Relaxed structures from a DFT study of CCHC(C)CHC adsorbed on Ru(10-11)

They can include metastable forms and reference structures, such as a clean host or a free molecule. Learned potentials proposed many of the starting structures, and made any amorphous part.

A slab (C6H2Ru56), relaxed in rev-vdW-DF2 with the first 28 atoms held:
64
Lattice="9.7555 0 0 -4.8777 9.4871 0 0 0 22.5" pbc="T T F"
Ru 3.493 0 6
Ru 8.371 1.355 6
Ru 3.493 2.711 6
Ru -1.385 4.066 6
Ru 3.493 5.421 6
Ru -1.385 6.777 6
Ru 3.493 8.132 6
Ru 0.866 0 6.343
Ru 5.743 1.355 6.343
Ru 0.866 2.711 6.343
Ru 5.744 4.066 6.343
Ru 0.866 5.421 6.343
Ru 5.744 6.777 6.343
Ru 0.866 8.132 6.343
Ru 7.241 0 8.058
Ru 2.363 1.355 8.058
Ru 7.241 2.711 8.058
Ru 2.363 4.066 8.058
Ru -2.515 5.421 8.058
Ru 2.363 6.777 8.058
Ru -2.515 8.132 8.058
Ru 4.614 0 8.401
Ru -0.264 1.355 8.401
Ru 4.614 2.711 8.401
Ru -0.264 4.066 8.401
Ru 4.614 5.421 8.401
Ru -0.264 6.777 8.401
Ru 4.614 8.132 8.401
Ru 1.21 0.007 10.143
Ru 1.195 2.717 10.139
Ru 6.121 4.076 10.133
Ru 1.205 5.422 10.12
Ru 6.117 6.785 10.137
Ru 1.209 8.134 10.15
Ru 6.121 1.331 10.152
Ru 3.468 4.08 10.446
Ru 3.455 1.359 10.463
Ru 8.331 2.695 10.495
Ru -1.409 5.435 10.458
Ru 3.46 6.782 10.468
Ru -1.415 8.139 10.485
Ru 3.477 9.461 10.488
Ru 0.114 1.377 12.15
Ru 4.984 2.687 12.125
Ru 0.104 4.079 12.136
Ru 0.127 6.761 12.13
Ru 0.125 9.451 12.141
Ru 5.025 5.493 12.206
Ru 4.991 8.161 12.176
Ru 2.333 0.019 12.415
Ru -2.472 6.832 12.429
Ru 2.351 2.702 12.481
Ru 7.256 4.12 12.532
Ru 2.37 5.399 12.486
Ru 2.372 8.139 12.531
Ru 7.192 1.362 12.559
C 3.785 4.021 13.301
C 3.676 6.742 13.42
C 6.207 2.734 13.709
C 4.748 4.648 14.215
C 4.617 6.097 14.318
C 6.008 3.897 14.505
H 5.318 6.67 14.937
H 6.61 4.15 15.386

A slab (C6H2Ru56), relaxed in rev-vdW-DF2 with the first 28 atoms held:
64
Lattice="9.7555 0 0 -4.8777 9.4871 0 0 0 22.5" pbc="T T F"
Ru 3.493 0 6
Ru 8.371 1.355 6
Ru 3.493 2.711 6
Ru -1.385 4.066 6
Ru 3.493 5.421 6
Ru -1.385 6.777 6
Ru 3.493 8.132 6
Ru 0.866 0 6.343
Ru 5.743 1.355 6.343
Ru 0.866 2.711 6.343
Ru 5.744 4.066 6.343
Ru 0.866 5.421 6.343
Ru 5.744 6.777 6.343
Ru 0.866 8.132 6.343
Ru 7.241 0 8.058
Ru 2.363 1.355 8.058
Ru 7.241 2.711 8.058
Ru 2.363 4.066 8.058
Ru -2.515 5.421 8.058
Ru 2.363 6.777 8.058
Ru -2.515 8.132 8.058
Ru 4.614 0 8.401
Ru -0.264 1.355 8.401
Ru 4.614 2.711 8.401
Ru -0.264 4.066 8.401
Ru 4.614 5.421 8.401
Ru -0.264 6.777 8.401
Ru 4.614 8.132 8.401
Ru 1.204 0.006 10.148
Ru 1.224 2.715 10.132
Ru 6.096 6.777 10.121
Ru 1.257 8.147 10.137
Ru 6.116 1.374 10.191
Ru 6.095 4.073 10.161
Ru 1.258 5.404 10.158
Ru 3.477 4.038 10.448
Ru 3.494 6.749 10.437
Ru 8.351 0.042 10.451
Ru 3.479 1.345 10.493
Ru -1.404 2.747 10.486
Ru -1.402 5.427 10.458
Ru -1.41 8.14 10.457
Ru 0.093 1.361 12.143
Ru 5.013 5.427 12.121
Ru 0.104 6.798 12.078
Ru 5.012 8.128 12.12
Ru 4.984 2.76 12.159
Ru 0.093 4.089 12.225
Ru 0.072 9.48 12.173
Ru 2.31 0.024 12.404
Ru 2.303 2.729 12.42
Ru 7.24 4.029 12.535
Ru 2.387 5.422 12.526
Ru -2.515 6.816 12.5
Ru 2.432 8.133 12.535
Ru 7.187 1.342 12.569
C -1.118 5.334 13.395
C 1.474 6.761 13.677
C 1.427 9.38 13.746
C 0.237 7.282 14.22
C -1.001 6.452 14.294
C 0.279 8.775 14.354
H -0.419 9.298 15.018
H -1.761 6.67 15.06
